Relaxed structures from a DFT study of In on Ga's site at the threading edge (a-type) dislocation in GaN (P63mc)

They can include metastable forms and reference structures, such as a clean host or a free molecule. Learned potentials proposed many of the starting structures, and made any amorphous part.

The defect in the dipole's cell (Ga339InN340), relaxed in r2SCAN:
680
Lattice="27.1054 0 -0.0001 1.511 27.6512 -0.0001 0 0 10.3674" pbc="T T T"
Ga 12.818 1.772 -0.001
Ga 26.255 1.76 0
Ga 2.559 1.938 0
Ga 9.426 1.947 0
Ga 4.124 4.738 0.001
Ga 7.867 4.754 0.001
Ga 17.973 9.806 0.002
Ga 21.074 9.773 0.001
Ga 14.909 9.942 0.001
Ga 24.166 9.853 0.002
Ga 27.195 10.049 0.001
Ga 11.894 10.129 0.001
Ga 19.518 12.542 0.002
Ga 22.579 12.565 0.002
Ga 16.494 12.69 0.001
Ga 25.587 12.768 0
Ga 13.498 12.893 0.001
Ga 1.443 13.06 -0.001
Ga 10.525 13.123 0.001
Ga 4.45 13.267 -0.001
Ga 7.513 13.286 0
Ga 21.038 15.254 0
Ga 18.049 15.417 0
Ga 24.017 15.469 0
Ga 15.074 15.658 0.001
Ga 26.978 15.77 0
Ga 12.077 15.86 0.003
Ga 2.893 15.975 0.002
Ga 9.044 16.014 0.003
Ga 5.967 16.056 0.002
Ga 22.414 18.113 -0.001
Ga 16.725 18.407 0.005
Ga 25.326 18.48 0.004
Ga 13.695 18.601 0.004
Ga 1.269 18.685 0.004
Ga 10.619 18.745 0.004
Ga 4.375 18.796 0.003
Ga 7.504 18.815 0.003
Ga 23.215 21.134 0.001
Ga 15.562 21.28 0.002
Ga 26.503 21.335 -0.001
Ga 12.331 21.445 0
Ga 2.655 21.489 0
Ga 9.113 21.541 0.001
Ga 5.89 21.558 0
Ga 24.567 23.921 0.003
Ga 14.132 24.076 0.001
Ga 27.957 24.104 0
Ga 4.2 24.245 0
Ga 10.803 24.227 0
Ga 7.505 24.285 0
Ga 19.349 26.491 0.002
Ga 15.935 26.668 0.003
Ga 26.151 26.674 0.001
Ga 2.448 26.846 0.001
Ga 12.551 26.84 0.001
Ga 5.836 26.995 -0.001
Ga 9.175 26.993 -0.001
N 17.976 9.813 1.946
N 21.078 9.779 1.945
N 24.171 9.86 1.945
N 14.905 9.951 1.948
N 11.876 10.143 1.946
N 27.211 10.059 1.943
N 3.035 10.38 1.924
N 8.941 10.418 1.925
N 5.987 10.652 1.901
N 19.525 12.557 1.937
N 22.573 12.58 1.936
N 16.5 12.699 1.942
N 25.58 12.779 1.94
N 13.505 12.91 1.945
N 1.435 13.07 1.937
N 10.53 13.134 1.939
N 4.437 13.295 1.93
N 7.525 13.315 1.931
N 21.038 15.285 1.92
N 18.042 15.418 1.932
N 24.019 15.477 1.932
N 15.076 15.673 1.944
N 26.972 15.786 1.941
N 12.083 15.876 1.944
N 2.884 15.992 1.94
N 9.054 16.031 1.942
N 5.967 16.07 1.941
N 19.574 18.077 1.909
N 22.482 18.137 1.913
N 16.676 18.413 1.942
N 25.364 18.5 1.939
N 13.676 18.615 1.946
N 1.284 18.697 1.944
N 4.381 18.802 1.946
N 7.506 18.821 1.947
N 10.617 18.756 1.947
N 18.533 21.036 1.88
N 23.469 21.178 1.933
N 26.583 21.344 1.949
N 21.208 23.715 1.936
N 17.398 23.933 1.931
N 19.525 1.532 1.964
N 16.194 1.586 1.965
N 22.871 1.59 1.964
N 26.259 1.735 1.964
N 12.812 1.754 1.964
N 2.564 1.915 1.967
N 9.42 1.928 1.968
N 5.996 2.09 1.974
N 17.883 4.279 1.96
N 21.167 4.266 1.96
N 24.479 4.343 1.96
N 14.587 4.37 1.962
N 0.735 4.501 1.963
N 11.24 4.538 1.964
N 4.17 4.711 1.972
N 7.818 4.728 1.973
N 19.525 7.009 1.954
N 22.735 7.032 1.954
N 16.323 7.073 1.955
N 25.958 7.149 1.954
N 13.12 7.211 1.956
N 2.095 7.365 1.952
N 9.891 7.413 1.954
N 5.211 7.798 1.951
N 6.78 7.808 1.953
N 15.469 21.294 1.954
N 12.303 21.447 1.953
N 2.679 21.485 1.952
N 9.108 21.538 1.954
N 5.896 21.552 1.953
N 24.598 23.914 1.967
N 14.109 24.066 1.962
N 27.969 24.087 1.96
N 4.202 24.226 1.96
N 10.798 24.213 1.961
N 7.504 24.271 1.961
N 19.358 26.447 1.975
N 22.749 26.494 1.969
N 26.157 26.649 1.965
N 15.922 26.658 1.966
N 2.45 26.82 1.964
N 12.547 26.819 1.964
N 5.833 26.971 1.966
N 9.178 26.971 1.967
Ga 19.895 19.895 2.492
Ga 22.13 19.967 2.496
Ga 17.853 0.67 2.59
Ga 21.209 0.695 2.592
Ga 14.465 0.839 2.594
Ga 24.596 0.835 2.593
Ga 0.894 1.006 2.594
Ga 11.082 1.007 2.594
Ga 4.31 1.174 2.591
Ga 7.68 1.175 2.591
Ga 16.219 3.437 2.592
Ga 19.522 3.382 2.592
Ga 22.838 3.434 2.592
Ga 12.879 3.593 2.592
Ga 26.192 3.572 2.592
Ga 2.487 3.755 2.597
Ga 9.498 3.771 2.597
Ga 5.996 3.969 2.597
Ga 17.909 6.122 2.593
Ga 21.136 6.109 2.592
Ga 14.686 6.215 2.592
Ga 24.377 6.183 2.592
Ga 0.532 6.337 2.591
Ga 11.448 6.378 2.591
Ga 3.819 6.535 2.592
Ga 8.174 6.554 2.594
Ga 19.52 8.848 2.595
Ga 16.401 8.914 2.596
Ga 22.651 8.87 2.595
Ga 25.759 8.984 2.596
Ga 13.322 9.055 2.596
Ga 1.7 9.19 2.597
Ga 10.289 9.246 2.597
Ga 4.61 9.555 2.59
Ga 7.377 9.571 2.59
Ga 17.978 11.645 2.595
Ga 21.057 11.607 2.594
Ga 24.132 11.691 2.594
Ga 14.942 11.794 2.595
Ga 27.151 11.9 2.592
Ga 11.943 11.994 2.593
Ga 3.006 12.2 2.592
Ga 8.97 12.24 2.593
Ga 5.986 12.407 2.592
Ga 19.511 14.373 2.591
Ga 22.576 14.395 2.591
Ga 16.494 14.53 2.592
Ga 25.58 14.611 2.591
Ga 13.517 14.757 2.593
Ga 1.436 14.901 2.592
Ga 10.525 14.966 2.593
Ga 4.444 15.099 2.594
Ga 7.504 15.119 2.594
Ga 21.043 17.079 2.577
Ga 18.05 17.234 2.588
Ga 24.01 17.296 2.587
Ga 15.115 17.516 2.593
Ga 26.936 17.621 2.593
Ga 12.107 17.714 2.593
Ga 2.86 17.814 2.594
Ga 5.95 17.89 2.593
Ga 9.047 17.854 2.594
Ga 16.946 20.231 2.59
Ga 25.084 20.314 2.587
Ga 13.841 20.447 2.588
Ga 1.119 20.519 2.588
Ga 4.307 20.629 2.59
Ga 7.5 20.65 2.591
Ga 10.683 20.586 2.59
In 19.239 22.934 2.555
Ga 22.966 22.952 2.592
Ga 15.726 23.121 2.586
Ga 26.339 23.161 2.587
Ga 2.569 23.313 2.588
Ga 12.417 23.279 2.589
Ga 5.865 23.385 2.59
Ga 9.139 23.372 2.59
Ga 21.086 25.583 2.589
Ga 17.571 25.734 2.59
Ga 24.496 25.745 2.591
Ga 14.196 25.9 2.591
Ga 27.896 25.918 2.591
Ga 4.172 26.065 2.591
Ga 7.506 26.113 2.59
Ga 10.833 26.054 2.591
N 17.913 6.126 4.546
N 21.13 6.115 4.545
N 14.71 6.215 4.545
N 24.351 6.186 4.544
N 0.45 6.327 4.541
N 11.533 6.364 4.542
N 3.562 6.492 4.521
N 8.437 6.511 4.522
N 19.516 8.842 4.539
N 16.403 8.904 4.539
N 22.644 8.864 4.538
N 13.34 9.039 4.538
N 25.742 8.972 4.536
N 1.662 9.17 4.532
N 10.331 9.222 4.534
N 4.538 9.54 4.502
N 7.452 9.555 4.503
N 17.967 11.629 4.534
N 21.056 11.594 4.533
N 24.14 11.675 4.532
N 14.936 11.779 4.536
N 27.157 11.884 4.533
N 11.939 11.974 4.537
N 3.002 12.194 4.523
N 8.976 12.233 4.525
N 5.987 12.371 4.512
N 19.499 14.347 4.523
N 22.588 14.37 4.522
N 16.49 14.522 4.531
N 25.589 14.6 4.529
N 13.512 14.741 4.537
N 1.443 14.891 4.531
N 10.519 14.955 4.534
N 4.451 15.083 4.528
N 7.497 15.102 4.529
N 21.039 17.012 4.494
N 18.079 17.239 4.517
N 23.989 17.292 4.516
N 15.141 17.511 4.538
N 26.92 17.612 4.535
N 12.114 17.704 4.54
N 2.855 17.806 4.537
N 9.045 17.846 4.538
N 5.946 17.884 4.537
N 20.236 19.854 4.544
N 21.807 19.873 4.541
N 24.937 20.306 4.543
N 13.896 20.446 4.548
N 28.179 20.521 4.546
N 4.293 20.634 4.546
N 10.697 20.587 4.547
N 7.499 20.654 4.546
N 17.85 0.696 4.557
N 21.204 0.707 4.559
N 14.471 0.853 4.558
N 24.592 0.858 4.556
N 0.891 1.033 4.558
N 11.084 1.029 4.558
N 4.315 1.206 4.562
N 7.676 1.205 4.562
N 19.522 3.397 4.553
N 22.834 3.449 4.553
N 16.219 3.453 4.553
N 12.889 3.604 4.554
N 26.182 3.59 4.553
N 2.473 3.769 4.561
N 9.512 3.781 4.561
N 5.997 4.028 4.574
N 17.126 20.247 4.551
N 22.877 22.964 4.569
N 15.78 23.128 4.561
N 26.308 23.172 4.556
N 2.56 23.331 4.552
N 12.433 23.291 4.554
N 5.863 23.4 4.551
N 9.142 23.385 4.552
N 21.046 25.582 4.569
N 17.603 25.737 4.561
N 24.48 25.762 4.559
N 14.204 25.919 4.556
N 27.89 25.943 4.556
N 4.173 26.092 4.556
N 7.506 26.134 4.556
N 10.832 26.077 4.557
N 19.226 22.946 4.711
Ga 4.885 7.717 5.086
Ga 7.111 7.73 5.088
Ga 16.191 1.612 5.183
Ga 19.524 1.555 5.182
Ga 22.868 1.611 5.184
Ga 12.818 1.77 5.184
Ga 26.254 1.76 5.184
Ga 2.559 1.938 5.184
Ga 9.426 1.947 5.184
Ga 5.996 2.123 5.181
Ga 17.883 4.293 5.182
Ga 21.165 4.283 5.182
Ga 14.593 4.384 5.18
Ga 24.47 4.359 5.181
Ga 0.715 4.513 5.178
Ga 11.262 4.545 5.178
Ga 4.124 4.738 5.185
Ga 7.867 4.753 5.185
Ga 19.523 7.014 5.182
Ga 22.721 7.038 5.182
Ga 16.334 7.074 5.182
Ga 13.167 7.209 5.179
Ga 25.913 7.15 5.18
Ga 1.947 7.356 5.18
Ga 10.042 7.401 5.18
Ga 17.973 9.806 5.185
Ga 21.074 9.774 5.185
Ga 14.91 9.942 5.185
Ga 24.166 9.853 5.186
Ga 27.195 10.049 5.185
Ga 11.894 10.129 5.185
Ga 3.012 10.378 5.179
Ga 8.967 10.416 5.18
Ga 5.989 10.576 5.168
Ga 19.518 12.542 5.186
Ga 22.579 12.566 5.186
Ga 16.494 12.69 5.185
Ga 25.587 12.769 5.184
Ga 13.499 12.893 5.185
Ga 1.443 13.06 5.183
Ga 10.525 13.123 5.184
Ga 4.45 13.267 5.183
Ga 7.513 13.286 5.183
Ga 21.037 15.255 5.184
Ga 18.05 15.418 5.184
Ga 24.017 15.47 5.184
Ga 15.075 15.66 5.185
Ga 26.978 15.77 5.184
Ga 12.077 15.861 5.186
Ga 2.893 15.975 5.186
Ga 9.044 16.014 5.187
Ga 5.967 16.056 5.186
Ga 19.644 18.087 5.181
Ga 22.412 18.115 5.18
Ga 16.728 18.41 5.188
Ga 25.325 18.48 5.188
Ga 13.696 18.602 5.188
Ga 1.269 18.685 5.187
Ga 10.62 18.745 5.188
Ga 4.375 18.796 5.187
Ga 7.504 18.815 5.187
Ga 18.847 21.1 5.219
Ga 23.212 21.136 5.181
Ga 15.568 21.284 5.182
Ga 26.501 21.335 5.182
Ga 12.334 21.445 5.184
Ga 2.654 21.489 5.184
Ga 9.114 21.541 5.185
Ga 5.891 21.558 5.184
Ga 21.054 23.709 5.231
Ga 17.521 23.899 5.219
Ga 24.56 23.92 5.19
Ga 14.138 24.076 5.184
Ga 27.955 24.104 5.185
Ga 4.199 24.245 5.184
Ga 10.805 24.227 5.184
Ga 7.505 24.285 5.184
Ga 19.35 26.491 5.18
Ga 22.734 26.504 5.184
Ga 15.937 26.663 5.185
Ga 26.15 26.672 5.186
Ga 2.448 26.846 5.185
Ga 12.552 26.839 5.185
Ga 5.837 26.995 5.183
Ga 9.175 26.993 5.183
N 19.524 1.532 7.148
N 16.194 1.587 7.149
N 22.865 1.581 7.148
N 12.816 1.748 7.149
N 26.257 1.732 7.148
N 17.883 4.278 7.144
N 21.167 4.266 7.143
N 24.477 4.34 7.144
N 14.587 4.37 7.145
N 0.735 4.5 7.147
N 11.242 4.536 7.148
N 19.525 7.009 7.138
N 22.735 7.032 7.138
N 16.323 7.073 7.139
N 25.958 7.148 7.138
N 13.12 7.211 7.14
N 2.094 7.364 7.136
N 9.892 7.413 7.138
N 5.211 7.798 7.135
N 6.78 7.808 7.136
N 17.976 9.814 7.13
N 21.077 9.779 7.129
N 24.171 9.861 7.129
N 14.905 9.952 7.132
N 11.877 10.143 7.13
N 27.211 10.058 7.127
N 3.035 10.379 7.108
N 8.942 10.418 7.109
N 5.988 10.651 7.085
N 19.525 12.559 7.121
N 22.572 12.582 7.12
N 16.501 12.702 7.126
N 25.58 12.779 7.123
N 13.507 12.912 7.129
N 1.435 13.07 7.121
N 10.531 13.135 7.123
N 4.437 13.295 7.114
N 7.525 13.315 7.114
N 21.035 15.291 7.104
N 18.044 15.424 7.117
N 24.02 15.475 7.115
N 15.079 15.679 7.128
N 26.972 15.785 7.125
N 12.084 15.878 7.128
N 2.884 15.992 7.124
N 9.055 16.031 7.125
N 5.968 16.07 7.125
N 19.569 18.102 7.094
N 22.484 18.13 7.092
N 16.686 18.431 7.123
N 25.363 18.5 7.124
N 13.679 18.618 7.13
N 1.284 18.697 7.128
N 4.381 18.803 7.13
N 7.507 18.821 7.131
N 10.619 18.756 7.131
N 18.578 21.143 7.146
N 23.468 21.175 7.111
N 15.48 21.296 7.13
N 26.582 21.343 7.133
N 12.309 21.447 7.137
N 2.679 21.485 7.136
N 9.11 21.538 7.138
N 5.897 21.552 7.137
N 14.128 24.063 7.145
N 27.963 24.085 7.145
N 4.201 24.226 7.144
N 10.804 24.212 7.145
N 7.506 24.27 7.144
N 15.937 26.639 7.149
N 26.15 26.643 7.149
N 2.448 26.818 7.148
N 12.552 26.816 7.148
N 2.564 1.914 7.151
N 9.421 1.926 7.151
N 5.996 2.089 7.158
N 4.17 4.71 7.156
N 7.818 4.727 7.157
N 21.055 23.648 7.199
N 17.501 23.886 7.18
N 24.573 23.907 7.152
N 19.354 26.46 7.151
N 22.727 26.47 7.154
N 5.833 26.97 7.15
N 9.179 26.97 7.15
Ga 19.912 19.922 7.686
Ga 22.139 19.956 7.675
Ga 17.853 0.673 7.775
Ga 21.201 0.681 7.774
Ga 14.47 0.829 7.776
Ga 24.593 0.83 7.776
Ga 0.893 1.004 7.777
Ga 11.083 1.005 7.777
Ga 4.31 1.173 7.775
Ga 7.68 1.174 7.775
Ga 16.218 3.437 7.775
Ga 19.522 3.382 7.775
Ga 22.836 3.429 7.775
Ga 12.881 3.589 7.776
Ga 26.19 3.57 7.776
Ga 2.486 3.754 7.78
Ga 9.498 3.77 7.78
Ga 5.996 3.969 7.781
Ga 17.909 6.122 7.776
Ga 21.136 6.109 7.776
Ga 14.686 6.215 7.776
Ga 24.377 6.181 7.775
Ga 0.531 6.336 7.775
Ga 11.448 6.377 7.775
Ga 3.819 6.534 7.776
Ga 8.174 6.554 7.777
Ga 19.52 8.848 7.778
Ga 16.401 8.915 7.779
Ga 22.65 8.87 7.778
Ga 25.758 8.984 7.779
Ga 13.322 9.055 7.78
Ga 1.7 9.19 7.781
Ga 10.29 9.246 7.781
Ga 4.61 9.555 7.774
Ga 7.377 9.571 7.773
Ga 17.978 11.646 7.778
Ga 21.057 11.608 7.777
Ga 24.131 11.692 7.778
Ga 14.943 11.796 7.778
Ga 27.151 11.899 7.776
Ga 11.944 11.995 7.777
Ga 3.006 12.2 7.776
Ga 8.971 12.24 7.776
Ga 5.986 12.407 7.776
Ga 19.51 14.375 7.775
Ga 22.574 14.398 7.774
Ga 16.496 14.534 7.776
Ga 25.58 14.61 7.775
Ga 13.52 14.761 7.776
Ga 1.436 14.901 7.776
Ga 10.526 14.967 7.777
Ga 4.445 15.099 7.778
Ga 7.505 15.119 7.778
Ga 21.037 17.087 7.758
Ga 18.053 17.242 7.771
Ga 24.011 17.293 7.771
Ga 15.123 17.525 7.776
Ga 26.936 17.621 7.776
Ga 12.11 17.715 7.777
Ga 2.86 17.814 7.777
Ga 5.95 17.891 7.777
Ga 9.049 17.855 7.777
Ga 16.964 20.252 7.771
Ga 25.083 20.314 7.771
Ga 13.849 20.449 7.771
Ga 28.223 20.52 7.771
Ga 4.307 20.629 7.773
Ga 7.501 20.65 7.774
Ga 10.686 20.586 7.773
Ga 19.157 22.911 7.79
Ga 22.929 22.934 7.774
Ga 15.747 23.114 7.771
Ga 26.328 23.159 7.769
Ga 2.567 23.313 7.772
Ga 12.426 23.278 7.771
Ga 5.865 23.385 7.773
Ga 9.141 23.372 7.773
Ga 21.043 25.559 7.774
Ga 17.597 25.726 7.777
Ga 24.484 25.738 7.775
Ga 14.203 25.896 7.775
Ga 27.893 25.916 7.775
Ga 4.171 26.065 7.774
Ga 7.506 26.113 7.774
Ga 10.835 26.053 7.774
N 17.85 0.697 9.744
N 21.205 0.71 9.74
N 14.47 0.855 9.739
N 24.592 0.859 9.739
N 0.892 1.033 9.741
N 11.084 1.029 9.742
N 4.315 1.206 9.746
N 7.675 1.205 9.746
N 19.522 3.398 9.737
N 22.834 3.45 9.736
N 16.219 3.454 9.737
N 12.888 3.605 9.737
N 26.182 3.59 9.736
N 2.473 3.769 9.744
N 9.512 3.781 9.745
N 17.913 6.127 9.729
N 21.13 6.115 9.729
N 14.71 6.215 9.729
N 24.352 6.186 9.728
N 0.45 6.327 9.724
N 11.533 6.364 9.726
N 3.562 6.492 9.705
N 8.437 6.511 9.706
N 19.516 8.842 9.723
N 16.403 8.904 9.723
N 22.644 8.864 9.722
N 13.34 9.039 9.722
N 25.743 8.972 9.719
N 1.662 9.17 9.716
N 10.331 9.222 9.717
N 4.538 9.54 9.686
N 7.452 9.555 9.686
N 17.967 11.629 9.717
N 21.056 11.594 9.716
N 24.141 11.675 9.716
N 14.936 11.779 9.72
N 27.157 11.884 9.717
N 11.939 11.974 9.72
N 3.002 12.194 9.707
N 8.976 12.233 9.708
N 5.987 12.371 9.696
N 19.499 14.346 9.706
N 22.589 14.369 9.705
N 16.49 14.522 9.714
N 25.589 14.599 9.713
N 13.511 14.741 9.72
N 1.443 14.89 9.715
N 10.519 14.955 9.718
N 4.451 15.083 9.712
N 7.497 15.102 9.713
N 21.041 17.009 9.675
N 18.079 17.239 9.7
N 23.99 17.291 9.7
N 15.139 17.509 9.72
N 26.921 17.612 9.718
N 12.113 17.703 9.723
N 2.855 17.806 9.72
N 9.044 17.846 9.722
N 5.946 17.884 9.721
N 20.245 19.845 9.724
N 21.816 19.87 9.726
N 17.105 20.237 9.719
N 24.938 20.306 9.728
N 13.892 20.445 9.732
N 28.18 20.521 9.73
N 4.293 20.634 9.729
N 10.696 20.587 9.73
N 7.499 20.654 9.729
N 22.892 22.958 9.737
N 15.761 23.121 9.734
N 26.311 23.172 9.737
N 2.56 23.331 9.735
N 12.43 23.291 9.736
N 5.862 23.4 9.735
N 9.141 23.385 9.735
N 21.046 25.598 9.745
N 17.602 25.753 9.74
N 24.48 25.762 9.742
N 14.204 25.919 9.741
N 27.89 25.943 9.739
N 4.173 26.092 9.74
N 7.505 26.134 9.739
N 10.831 26.077 9.74
N 5.997 4.028 9.757
N 19.21 22.939 9.778
Ga 4.885 7.717 10.27
Ga 7.11 7.73 10.271
Ga 18.827 21.083 10.341
Ga 21.093 23.72 10.341
Ga 16.19 1.612 10.366
Ga 19.525 1.556 10.366
Ga 22.869 1.613 10.366
Ga 5.996 2.123 10.364
Ga 17.883 4.293 10.365
Ga 21.165 4.283 10.365
Ga 14.593 4.385 10.364
Ga 24.471 4.36 10.364
Ga 0.715 4.514 10.362
Ga 11.262 4.546 10.361
Ga 19.523 7.014 10.366
Ga 22.721 7.038 10.365
Ga 16.334 7.074 10.365
Ga 13.166 7.209 10.363
Ga 25.913 7.15 10.363
Ga 1.947 7.356 10.364
Ga 10.042 7.401 10.364
Ga 3.012 10.378 10.363
Ga 8.967 10.416 10.363
Ga 5.989 10.576 10.352
Ga 19.647 18.082 10.364
Ga 17.491 23.907 10.353
Ga 22.737 26.511 10.366
